Relaxed structures: Sr2TiO3F2

Films of Sr2TiO3F2 with (100) faces were cut to different thicknesses. Each has the bulk's composition, and bare surfaces. The in-plane lattice was held at the bulk's, and all atoms relaxed.

Sr2TiO3F2 (P4/nmm), relaxed in r2SCAN+D3(BJ):
{"group": "P4/nmm", "origin": 2, "cell": {"a": 3.768, "c": 15.594}, "sites": [["F", "2a", 0.25, 0.75, 0], ["F", "2c", 0.25, 0.25, 0.4431], ["O", "2c", 0.25, 0.25, 0.1508], ["O", "4f", 0.25, 0.75, 0.2946], ["Sr", "2c", 0.25, 0.25, 0.6033], ["Sr", "2c", 0.25, 0.25, 0.903], ["Ti", "2c", 0.25, 0.25, 0.2626]]}

The (100) surface of Sr2TiO3F2 (P4/nmm), 3.8 Å film, relaxed in HSE06:
16
Lattice="3.7731 0 0 0 15.7816 0 0 0 14.8811" pbc="T T F"
O 0 11.255 4.673
Ti 1.887 11.688 5.118
O 1.887 13.393 5.495
F 1.887 7.83 6.295
Sr 0 9.345 6.598
F 0 0.874 6.742
O 1.887 10.866 6.658
Sr 0 14.262 6.725
F 1.887 14.908 8.139
Sr 1.887 1.52 8.157
O 0 4.915 8.223
Sr 1.887 6.436 8.284
F 0 7.952 8.586
O 0 2.388 9.386
Ti 0 4.094 9.763
O 1.887 4.527 10.209

The (100) surface of Sr2TiO3F2 (P4/nmm), 3.8 Å film, relaxed in PBEsol:
16
Lattice="3.7623 0 0 0 15.5793 0 0 0 14.8811" pbc="T T F"
O 0 11.088 4.728
Ti 1.881 11.546 5.149
O 1.881 13.269 5.473
F 1.881 7.781 6.306
F 0 0.866 6.748
Sr 0 9.266 6.66
O 1.881 10.79 6.737
Sr 0 14.071 6.739
Sr 1.881 1.508 8.142
O 0 4.789 8.144
F 1.881 14.713 8.133
Sr 1.881 6.313 8.221
F 0 7.799 8.575
O 0 2.311 9.408
Ti 0 4.033 9.733
O 1.881 4.491 10.153

The (100) surface of Sr2TiO3F2 (P4/nmm), 3.8 Å film, relaxed in r2SCAN:
16
Lattice="3.7781 0 0 0 15.6924 0 0 0 14.8811" pbc="T T F"
O 0 11.178 4.71
Ti 1.889 11.64 5.129
O 1.889 13.364 5.439
F 1.889 7.854 6.308
Sr 0 9.349 6.669
O 1.889 10.897 6.728
Sr 0 14.166 6.734
F 0 0.87 6.754
Sr 1.889 1.527 8.147
F 1.889 14.823 8.128
O 0 4.796 8.153
Sr 1.889 6.343 8.212
F 0 7.838 8.573
O 0 2.328 9.442
Ti 0 4.052 9.752
O 1.889 4.514 10.171

The (100) surface of Sr2TiO3F2 (P4/nmm), 3.8 Å film, relaxed in r2SCAN+D3(BJ):
16
Lattice="3.768 0 0 0 15.5941 0 0 0 14.8811" pbc="T T F"
O 0 11.102 4.716
Ti 1.884 11.577 5.125
O 1.884 13.303 5.403
F 1.884 7.827 6.309
Sr 0 9.316 6.7
O 1.884 10.873 6.745
Sr 0 14.07 6.731
F 0 0.873 6.757
O 0 4.721 8.136
F 1.884 14.721 8.125
Sr 1.884 1.524 8.151
Sr 1.884 6.278 8.181
F 0 7.767 8.572
O 0 2.291 9.478
Ti 0 4.017 9.756
O 1.884 4.492 10.165

The (100) surface of Sr2TiO3F2 (P4/nmm), 5.6 Å film, relaxed in HSE06:
24
Lattice="3.7731 0 0 0 15.7816 0 0 0 16.7623" pbc="T T F"
F 0 1.043 5.621
O 0 11.166 6.296
O 0 4.525 6.485
Sr 1.887 5.997 6.513
Sr 1.887 1.958 6.57
Ti 1.887 11.589 6.662
F 1.887 8.359 6.857
O 1.887 13.251 6.947
F 1.887 0.154 8.381
O 0 2.368 8.381
Ti 0 4.126 8.381
O 1.887 4.492 8.381
F 0 6.614 8.381
Sr 0 9.139 8.381
O 1.887 10.878 8.381
Sr 0 14.294 8.381
O 1.887 13.251 9.815
F 1.887 8.359 9.906
Ti 1.887 11.589 10.1
Sr 1.887 1.958 10.192
Sr 1.887 5.997 10.249
O 0 4.525 10.278
O 0 11.166 10.466
F 0 1.043 11.141

The (100) surface of Sr2TiO3F2 (P4/nmm), 5.6 Å film, relaxed in PBEsol:
24
Lattice="3.7623 0 0 0 15.5793 0 0 0 16.7623" pbc="T T F"
F 0 0.983 5.674
O 0 11.007 6.294
O 0 4.465 6.477
Sr 1.881 5.932 6.524
Sr 1.881 1.925 6.586
Ti 1.881 11.436 6.656
F 1.881 8.276 6.872
O 1.881 13.11 6.957
F 1.881 0.166 8.381
O 0 2.305 8.381
Ti 0 4.07 8.381
O 1.881 4.442 8.381
F 0 6.534 8.381
Sr 0 9.039 8.381
O 1.881 10.744 8.381
Sr 0 14.123 8.381
O 1.881 13.11 9.805
F 1.881 8.276 9.89
Ti 1.881 11.436 10.106
Sr 1.881 1.925 10.176
Sr 1.881 5.932 10.238
O 0 4.465 10.286
O 0 11.007 10.469
F 0 0.983 11.088

The (100) surface of Sr2TiO3F2 (P4/nmm), 5.6 Å film, relaxed in r2SCAN:
24
Lattice="3.7781 0 0 0 15.6924 0 0 0 16.7623" pbc="T T F"
F 0 0.906 5.738
O 0 11.106 6.292
O 0 4.48 6.466
Sr 1.889 5.975 6.513
Sr 1.889 1.94 6.578
Ti 1.889 11.546 6.656
F 1.889 8.33 6.872
O 1.889 13.219 6.948
F 1.889 0.195 8.381
O 0 2.335 8.381
Ti 0 4.098 8.381
O 1.889 4.464 8.381
F 0 6.569 8.381
Sr 0 9.116 8.381
O 1.889 10.837 8.381
Sr 0 14.279 8.381
O 1.889 13.219 9.815
F 1.889 8.33 9.89
Ti 1.889 11.546 10.106
Sr 1.889 1.94 10.184
Sr 1.889 5.975 10.25
O 0 4.48 10.296
O 0 11.106 10.47
F 0 0.906 11.024

The (100) surface of Sr2TiO3F2 (P4/nmm), 5.6 Å film, relaxed in r2SCAN+D3(BJ):
24
Lattice="3.768 0 0 0 15.5941 0 0 0 16.7623" pbc="T T F"
F 0 0.859 5.764
O 0 11.035 6.288
O 0 4.44 6.461
Sr 1.884 5.94 6.507
Sr 1.884 1.924 6.576
Ti 1.884 11.481 6.653
F 1.884 8.288 6.868
O 1.884 13.153 6.943
F 1.884 0.206 8.381
O 0 2.312 8.381
Ti 0 4.071 8.381
O 1.884 4.442 8.381
F 0 6.527 8.381
Sr 0 9.068 8.381
O 1.884 10.779 8.381
Sr 0 14.208 8.381
O 1.884 13.153 9.819
F 1.884 8.288 9.895
Ti 1.884 11.481 10.109
Sr 1.884 1.924 10.186
O 0 4.44 10.301
Sr 1.884 5.94 10.255
O 0 11.035 10.474
F 0 0.859 10.998

The (100) surface of Sr2TiO3F2 (P4/nmm), 7.5 Å film, relaxed in HSE06:
32
Lattice="3.7731 0 0 0 15.7816 0 0 0 18.6434" pbc="T T F"
O 0 12.093 4.988
Ti 1.887 12.452 5.512
F 1.887 8.218 6.133
O 1.887 13.989 6.233
Sr 0 9.731 6.493
F 0 1.62 6.56
O 1.887 11.239 6.862
Sr 1.887 2.673 7.556
Sr 0 14.931 7.688
O 0 4.851 7.967
Sr 1.887 6.544 8.027
F 0 8.078 8.322
F 1.887 0.475 8.425
O 0 10.981 8.756
Ti 1.887 11.522 8.903
O 1.887 13.23 9.158
O 0 2.552 9.485
Ti 0 4.26 9.74
O 1.887 4.8 9.887
F 0 15.306 10.218
F 1.887 7.703 10.321
Sr 0 9.238 10.616
O 1.887 10.931 10.676
Sr 1.887 0.851 10.956
Sr 0 13.108 11.087
O 0 4.542 11.782
F 1.887 14.161 12.083
Sr 1.887 6.051 12.151
O 0 1.792 12.41
F 0 7.563 12.51
Ti 0 3.329 13.131
O 1.887 3.689 13.656

The (100) surface of Sr2TiO3F2 (P4/nmm), 7.5 Å film, relaxed in PBEsol:
32
Lattice="3.7623 0 0 0 15.5793 0 0 0 18.6434" pbc="T T F"
O 0 11.929 4.991
Ti 1.881 12.299 5.51
F 1.881 8.105 6.164
O 1.881 13.841 6.248
Sr 0 9.606 6.504
F 0 1.581 6.599
O 1.881 11.09 6.87
Sr 1.881 2.64 7.576
Sr 0 14.741 7.705
O 0 4.782 7.962
Sr 1.881 6.463 8.042
F 0 7.983 8.337
F 1.881 0.47 8.444
O 0 10.845 8.753
Ti 1.881 11.384 8.897
O 1.881 13.103 9.153
O 0 2.476 9.49
Ti 0 4.196 9.746
O 1.881 4.734 9.891
F 0 15.109 10.199
F 1.881 7.597 10.306
Sr 0 9.116 10.602
O 1.881 10.797 10.682
Sr 1.881 0.838 10.939
Sr 0 12.939 11.067
O 0 4.489 11.773
F 1.881 13.998 12.044
Sr 1.881 5.973 12.139
O 0 1.739 12.395
F 0 7.474 12.48
Ti 0 3.28 13.133
O 1.881 3.65 13.653

The (100) surface of Sr2TiO3F2 (P4/nmm), 7.5 Å film, relaxed in r2SCAN:
32
Lattice="3.7781 0 0 0 15.6924 0 0 0 18.6434" pbc="T T F"
O 0 12.021 4.964
Ti 1.889 12.393 5.487
F 1.889 8.161 6.149
O 1.889 13.937 6.216
Sr 0 9.677 6.481
F 0 1.581 6.591
O 1.889 11.18 6.85
Sr 1.889 2.66 7.569
Sr 0 14.848 7.695
O 0 4.806 7.966
Sr 1.889 6.508 8.037
F 0 8.044 8.331
F 1.889 0.474 8.441
O 0 10.933 8.745
Ti 1.889 11.472 8.886
O 1.889 13.191 9.14
O 0 2.502 9.503
Ti 0 4.221 9.757
O 1.889 4.76 9.898
F 0 15.219 10.202
F 1.889 7.649 10.313
Sr 0 9.184 10.606
O 1.889 10.886 10.677
Sr 1.889 0.844 10.948
Sr 0 13.033 11.075
O 0 4.512 11.794
F 1.889 14.112 12.053
Sr 1.889 6.016 12.163
O 0 1.756 12.428
F 0 7.531 12.494
Ti 0 3.3 13.157
O 1.889 3.672 13.68

The (100) surface of Sr2TiO3F2 (P4/nmm), 7.5 Å film, relaxed in r2SCAN+D3(BJ):
32
Lattice="3.768 0 0 0 15.5941 0 0 0 18.6434" pbc="T T F"
O 0 11.942 4.955
Ti 1.884 12.32 5.479
F 1.884 8.094 6.143
O 1.884 13.862 6.207
Sr 0 9.61 6.474
F 0 1.571 6.588
O 1.884 11.111 6.846
Sr 1.884 2.65 7.567
Sr 0 14.753 7.7
O 0 4.764 7.969
Sr 1.884 6.462 8.038
F 0 7.994 8.332
F 1.884 0.475 8.444
O 0 10.864 8.739
Ti 1.884 11.405 8.877
O 1.884 13.123 9.124
O 0 2.471 9.519
Ti 0 4.189 9.766
O 1.884 4.73 9.904
F 0 15.12 10.199
F 1.884 7.6 10.312
Sr 0 9.132 10.605
O 1.884 10.83 10.675
Sr 1.884 0.841 10.944
Sr 0 12.944 11.077
O 0 4.483 11.797
F 1.884 14.023 12.055
Sr 1.884 5.984 12.169
O 0 1.732 12.437
F 0 7.5 12.5
Ti 0 3.274 13.164
O 1.884 3.652 13.688

The (100) surface of Sr2TiO3F2 (P4/nmm), 9.4 Å film, relaxed in HSE06:
40
Lattice="3.7731 0 0 0 15.7816 0 0 0 20.5246" pbc="T T F"
F 0 1.273 5.515
O 0 11.177 6.303
O 0 4.527 6.546
Sr 1.887 2.054 6.561
Sr 1.887 6.022 6.566
Ti 1.887 11.613 6.685
F 1.887 8.403 6.855
O 1.887 13.285 6.975
F 1.887 0.127 8.1
Sr 0 9.299 8.261
Sr 0 14.304 8.271
Ti 0 4.12 8.423
O 1.887 4.541 8.411
F 0 6.794 8.404
O 1.887 10.93 8.363
O 0 2.372 8.509
Sr 1.887 1.487 10.262
O 0 4.689 10.262
Sr 1.887 6.219 10.262
F 1.887 8.669 10.262
O 0 10.975 10.262
Ti 1.887 11.485 10.262
O 1.887 13.21 10.262
F 0 15.678 10.262
O 0 2.372 12.016
Ti 0 4.12 12.102
O 1.887 4.541 12.113
F 0 6.794 12.121
O 1.887 10.93 12.161
Sr 0 9.299 12.264
Sr 0 14.304 12.254
F 1.887 0.127 12.425
O 1.887 13.285 13.55
F 1.887 8.403 13.67
Ti 1.887 11.613 13.84
Sr 1.887 2.054 13.964
O 0 4.527 13.979
Sr 1.887 6.022 13.958
O 0 11.177 14.221
F 0 1.273 15.009

The (100) surface of Sr2TiO3F2 (P4/nmm), 9.4 Å film, relaxed in PBEsol:
40
Lattice="3.7623 0 0 0 15.5793 0 0 0 20.5246" pbc="T T F"
F 0 1.216 5.57
O 0 11.01 6.309
O 0 4.468 6.537
Sr 1.881 2.014 6.59
Sr 1.881 5.956 6.578
Ti 1.881 11.455 6.681
F 1.881 8.316 6.886
O 1.881 13.139 6.974
F 1.881 0.122 8.13
Sr 0 9.186 8.276
Sr 0 14.114 8.293
Ti 0 4.067 8.421
O 1.881 4.491 8.415
F 0 6.702 8.406
O 1.881 10.795 8.375
O 0 2.31 8.513
Sr 1.881 1.47 10.262
O 0 4.631 10.262
Sr 1.881 6.145 10.262
F 1.881 8.578 10.262
O 0 10.845 10.262
Ti 1.881 11.353 10.262
O 1.881 13.094 10.262
F 0 15.485 10.262
O 0 2.31 12.012
Ti 0 4.067 12.103
O 1.881 4.491 12.109
F 0 6.702 12.118
Sr 0 9.186 12.248
O 1.881 10.795 12.15
Sr 0 14.114 12.232
F 1.881 0.122 12.394
F 1.881 8.316 13.639
O 1.881 13.139 13.551
Ti 1.881 11.455 13.844
Sr 1.881 2.014 13.934
Sr 1.881 5.956 13.946
O 0 4.468 13.987
O 0 11.01 14.216
F 0 1.216 14.955

The (100) surface of Sr2TiO3F2 (P4/nmm), 9.4 Å film, relaxed in r2SCAN:
40
Lattice="3.7781 0 0 0 15.6924 0 0 0 20.5246" pbc="T T F"
F 0 1.17 5.584
O 0 11.092 6.296
O 0 4.486 6.522
Sr 1.889 2.034 6.573
Sr 1.889 5.999 6.558
Ti 1.889 11.545 6.67
F 1.889 8.372 6.885
O 1.889 13.229 6.947
F 1.889 0.133 8.124
Sr 0 9.257 8.277
Sr 0 14.237 8.27
Ti 0 4.093 8.416
O 1.889 4.515 8.406
F 0 6.745 8.396
O 1.889 10.887 8.368
O 0 2.338 8.506
Sr 1.889 1.486 10.262
O 0 4.659 10.262
Sr 1.889 6.191 10.262
F 1.889 8.64 10.262
O 0 10.942 10.262
Ti 1.889 11.455 10.262
O 1.889 13.193 10.262
F 0 15.605 10.262
O 0 2.338 12.019
Ti 0 4.093 12.108
O 1.889 4.515 12.119
F 0 6.745 12.128
Sr 0 9.257 12.248
O 1.889 10.887 12.156
Sr 0 14.237 12.254
F 1.889 0.133 12.4
F 1.889 8.372 13.64
O 1.889 13.229 13.577
Ti 1.889 11.545 13.855
Sr 1.889 2.034 13.951
O 0 4.486 14.002
Sr 1.889 5.999 13.966
O 0 11.092 14.228
F 0 1.17 14.94

The (100) surface of Sr2TiO3F2 (P4/nmm), 9.4 Å film, relaxed in r2SCAN+D3(BJ):
40
Lattice="3.768 0 0 0 15.5941 0 0 0 20.5246" pbc="T T F"
F 0 1.125 5.601
O 0 11.014 6.294
O 0 4.45 6.517
Sr 1.884 2.013 6.575
Sr 1.884 5.964 6.553
Ti 1.884 11.473 6.665
F 1.884 8.33 6.886
O 1.884 13.157 6.934
F 1.884 0.133 8.133
Sr 0 9.204 8.285
Sr 0 14.148 8.274
Ti 0 4.066 8.415
O 1.884 4.491 8.405
F 0 6.702 8.4
O 1.884 10.83 8.371
O 0 2.315 8.504
Sr 1.884 1.483 10.262
O 0 4.621 10.262
Sr 1.884 6.155 10.262
F 1.884 8.595 10.262
O 0 10.881 10.262
Ti 1.884 11.394 10.262
O 1.884 13.131 10.262
F 0 15.511 10.262
O 0 2.315 12.02
Ti 0 4.066 12.11
O 1.884 4.491 12.12
F 0 6.702 12.124
Sr 0 9.204 12.24
O 1.884 10.83 12.154
Sr 0 14.148 12.25
F 1.884 0.133 12.391
F 1.884 8.33 13.639
O 1.884 13.157 13.591
Sr 1.884 2.013 13.949
Ti 1.884 11.473 13.859
O 0 4.45 14.007
Sr 1.884 5.964 13.971
O 0 11.014 14.23
F 0 1.125 14.924
